Relaxed structures: Fm-3m ScS(100) on F-43m GaAs(100)

5 cells of ScS(100) on 4 of GaAs(100), with [031] along [01-1]; the film is strained by −2.9% and −2.9% in the plane and +0.9% along its normal. The learned potential PET-MAD placed the film on the substrate, for up to three pairs of terminations. DFT then relaxed up to 6 Å on each side of the interface, with the rest of the substrate held and the rest of the film rigid, and the same atoms of each slab alone.

The interface (32 As, 32 Ga, 25 S and 25 Sc atoms), relaxed in r2SCAN+rVV10:
114
Lattice="0 7.9899 0 -7.9899 0 0 0 0 48" pbc="T T F"
Ga 0.001 -0.001 7.169
Ga -3.994 3.994 7.169
As -3.998 1.708 7.264
As -0.006 2.286 7.264
As -0.003 5.703 7.264
As -4.001 6.281 7.264
Ga -5.996 1.995 8.772
Ga -2.002 1.996 8.771
Ga -5.997 5.991 8.771
Ga -2.001 5.99 8.772
As -5.991 3.991 10.218
As -2 3.992 10.219
As -5.995 7.987 10.219
As -1.996 7.986 10.218
Ga -3.995 0 11.627
Ga 0 0 11.627
Ga -3.995 3.995 11.627
Ga 0 3.995 11.627
As -3.995 1.998 13.039
As 0 1.998 13.039
As -3.995 5.992 13.039
As 0 5.992 13.039
Ga -5.992 1.998 14.452
Ga -1.998 1.998 14.452
Ga -5.992 5.992 14.452
Ga -1.998 5.992 14.452
As -5.992 0 15.864
As -1.998 0 15.864
As -5.992 3.995 15.864
As -1.998 3.995 15.864
Ga -3.995 0 17.277
Ga 0 0 17.277
Ga -3.995 3.995 17.277
Ga 0 3.995 17.277
As -3.995 1.998 18.689
As 0 1.998 18.689
As -3.995 5.992 18.689
As 0 5.992 18.689
Ga -5.992 1.998 20.101
Ga -1.998 1.998 20.101
Ga -5.992 5.992 20.101
Ga -1.998 5.992 20.101
As -5.992 0 21.514
As -1.998 0 21.514
As -5.992 3.995 21.514
As -1.998 3.995 21.514
Ga -3.981 0.016 22.914
Ga -3.986 3.999 22.95
Ga -0.013 4.004 22.914
Ga -0.009 7.954 22.928
As -0.081 1.991 24.298
As -3.91 6.034 24.339
As -3.975 1.98 24.359
As -0.03 5.967 24.361
Ga -6.073 1.965 25.647
Ga -5.939 5.959 25.654
Ga -1.981 2.03 25.854
Ga -1.989 6.042 25.903
As -5.717 3.922 27.084
As -6.198 7.907 27.151
As -2.149 4.006 27.328
As -1.809 0.049 27.373
Ga -4.066 1.003 27.77
Ga -7.862 4.758 27.836
Sc -7.771 1.298 29.141
Sc -4.413 3.135 29.422
Sc -6.184 6.262 29.483
Sc -1.295 4.709 30.234
S -3.766 5.516 30.215
S -5.379 0.723 30.304
S -2.03 2.287 30.272
S -6.862 3.727 30.285
Sc -2.851 7.911 30.311
S -0.415 7.151 30.364
Sc -5.283 0.698 32.846
Sc -6.915 3.887 32.846
Sc -3.693 5.513 32.836
S -7.7 1.501 32.935
Sc -2.102 2.29 32.856
S -4.5 3.103 32.876
S -1.308 4.699 32.865
S -6.101 6.29 32.883
Sc -0.536 7.101 32.891
S -2.911 7.895 32.9
S -5.3 0.701 35.52
Sc -7.697 1.5 35.52
S -2.104 2.299 35.52
Sc -4.501 3.098 35.52
S -6.898 3.897 35.52
Sc -1.305 4.696 35.52
S -3.702 5.495 35.52
Sc -6.099 6.294 35.52
S -0.506 7.093 35.52
Sc -2.903 7.892 35.52
S -7.699 1.494 38.071
S -4.503 3.092 38.071
S -1.307 4.69 38.071
S -6.101 6.288 38.071
S -2.905 7.886 38.071
Sc -5.3 0.695 38.188
Sc -2.104 2.292 38.188
Sc -6.898 3.89 38.188
Sc -3.702 5.488 38.188
Sc -0.506 7.086 38.188
Sc -7.697 1.494 40.539
Sc -4.502 3.092 40.539
Sc -1.306 4.69 40.539
Sc -6.099 6.288 40.539
Sc -2.904 7.886 40.539
S -5.301 0.695 40.906
S -2.105 2.293 40.906
S -6.899 3.891 40.906
S -3.703 5.489 40.906
S -0.507 7.087 40.906

The strained slab of Fm-3m ScS(100) alone (25 S and 25 Sc atoms), relaxed in r2SCAN+rVV10:
50
Lattice="0 7.9899 0 -7.9899 0 0 0 0 24" pbc="T T F"
S -5.295 0.697 6.585
S -2.1 2.295 6.585
S -6.894 3.893 6.585
S -3.698 5.491 6.585
S -0.502 7.089 6.585
Sc -7.693 1.496 6.956
Sc -4.497 3.094 6.956
Sc -1.301 4.692 6.956
Sc -6.095 6.29 6.956
Sc -2.899 7.888 6.956
Sc -5.296 0.698 9.29
Sc -2.1 2.296 9.29
Sc -6.894 3.894 9.29
Sc -3.698 5.492 9.29
Sc -0.502 7.09 9.29
S -7.693 1.497 9.434
S -4.497 3.095 9.434
S -1.301 4.693 9.434
S -6.095 6.291 9.434
S -2.899 7.889 9.434
S -5.296 0.701 12.004
Sc -7.693 1.5 12.004
S -2.1 2.299 12.004
Sc -4.497 3.098 12.004
S -6.894 3.897 12.004
Sc -1.301 4.696 12.004
S -3.698 5.495 12.004
Sc -6.095 6.294 12.004
S -0.502 7.093 12.004
Sc -2.899 7.892 12.004
S -7.694 1.494 14.554
S -4.498 3.092 14.554
S -1.302 4.69 14.554
S -6.096 6.288 14.554
S -2.9 7.886 14.554
Sc -5.296 0.695 14.672
Sc -2.1 2.293 14.672
Sc -6.894 3.891 14.672
Sc -3.698 5.489 14.672
Sc -0.502 7.087 14.672
Sc -7.693 1.494 17.023
Sc -4.497 3.093 17.023
Sc -1.301 4.69 17.023
Sc -6.095 6.288 17.023
Sc -2.899 7.886 17.023
S -5.296 0.695 17.39
S -2.101 2.293 17.39
S -6.895 3.891 17.39
S -3.699 5.489 17.39
S -0.503 7.087 17.39

The interface (32 As, 32 Ga, 25 S and 25 Sc atoms), relaxed in r2SCAN+rVV10:
114
Lattice="0 7.9899 0 -7.9899 0 0 0 0 50.4" pbc="T T F"
As -3.993 1.977 7.291
As -7.988 5.972 7.291
Ga -5.493 1.994 9.076
Ga -2.501 1.994 9.083
Ga -6.496 5.989 9.083
Ga -1.498 5.989 9.076
As -5.992 3.991 10.404
As -1.999 3.994 10.403
As -5.993 7.989 10.403
As -1.997 7.986 10.404
Ga 0 0.022 11.836
Ga -3.995 4.017 11.836
Ga -0.001 3.974 11.835
Ga -3.996 7.969 11.835
As -3.995 1.998 13.251
As 0 1.998 13.251
As -3.995 5.992 13.251
As 0 5.992 13.251
Ga -5.992 1.998 14.663
Ga -1.998 1.998 14.663
Ga -5.992 5.992 14.663
Ga -1.998 5.992 14.663
As -5.992 0 16.076
As -1.998 0 16.076
As -5.992 3.995 16.076
As -1.998 3.995 16.076
Ga -3.995 0 17.488
Ga 0 0 17.488
Ga -3.995 3.995 17.488
Ga 0 3.995 17.488
As -3.995 1.998 18.901
As 0 1.998 18.901
As -3.995 5.992 18.901
As 0 5.992 18.901
Ga -5.992 1.998 20.313
Ga -1.998 1.998 20.313
Ga -5.992 5.992 20.313
Ga -1.998 5.992 20.313
As -5.992 0 21.725
As -1.998 0 21.725
As -5.992 3.995 21.725
As -1.998 3.995 21.725
Ga -3.995 0 23.138
Ga 0 0 23.138
Ga -3.995 3.995 23.138
Ga 0 3.995 23.138
As -7.929 1.985 24.533
As -7.971 5.993 24.546
As -3.991 1.998 24.574
As -4.028 5.991 24.552
Ga -1.94 1.955 25.908
Ga -2.003 5.981 25.919
Ga -5.975 1.993 26.036
Ga -6.006 5.969 26.033
As -1.824 3.952 27.286
As -1.827 7.978 27.337
As -6.168 3.972 27.509
As -6.063 7.98 27.49
Ga -3.941 4.315 28.309
Ga -3.895 7.597 28.497
Ga -0.016 7.706 29.107
Ga -0.185 4.37 29.199
As -0.587 2.006 30.046
As -3.344 5.844 30.037
Sc -0.673 6.203 31.328
Sc -7.079 2.935 32.133
Sc -2.018 1.537 32.302
S -4.545 2.243 32.283
S -6.27 5.42 32.413
Sc -3.804 4.735 32.49
S -7.699 0.452 32.595
S -1.377 3.993 32.576
S -2.803 7.118 32.648
Sc -5.278 7.771 32.605
Sc -4.544 2.248 34.988
S -6.94 3.044 35.016
Sc -6.138 5.449 35.041
Sc -7.703 0.634 35.105
S -2.132 1.472 35.072
Sc -1.359 3.873 35.117
S -3.758 4.645 35.109
Sc -2.938 7.052 35.141
S -5.321 7.842 35.138
S -0.539 6.247 35.168
S -7.73 0.655 37.743
Sc -2.137 1.454 37.743
S -4.534 2.253 37.743
Sc -6.931 3.052 37.743
S -1.338 3.851 37.743
Sc -3.735 4.65 37.743
S -6.132 5.449 37.743
Sc -0.539 6.248 37.743
S -2.936 7.047 37.743
Sc -5.333 7.846 37.743
S -2.139 1.447 40.293
S -6.933 3.045 40.293
S -3.737 4.643 40.293
S -0.541 6.241 40.293
S -5.335 7.839 40.293
Sc -7.73 0.648 40.411
Sc -4.534 2.246 40.411
Sc -1.338 3.844 40.411
Sc -6.132 5.442 40.411
Sc -2.936 7.04 40.411
Sc -2.138 1.448 42.762
Sc -6.932 3.046 42.762
Sc -3.736 4.644 42.762
Sc -0.54 6.242 42.762
Sc -5.333 7.84 42.762
S -7.731 0.649 43.129
S -4.535 2.247 43.129
S -1.339 3.845 43.129
S -6.133 5.443 43.129
S -2.937 7.041 43.129
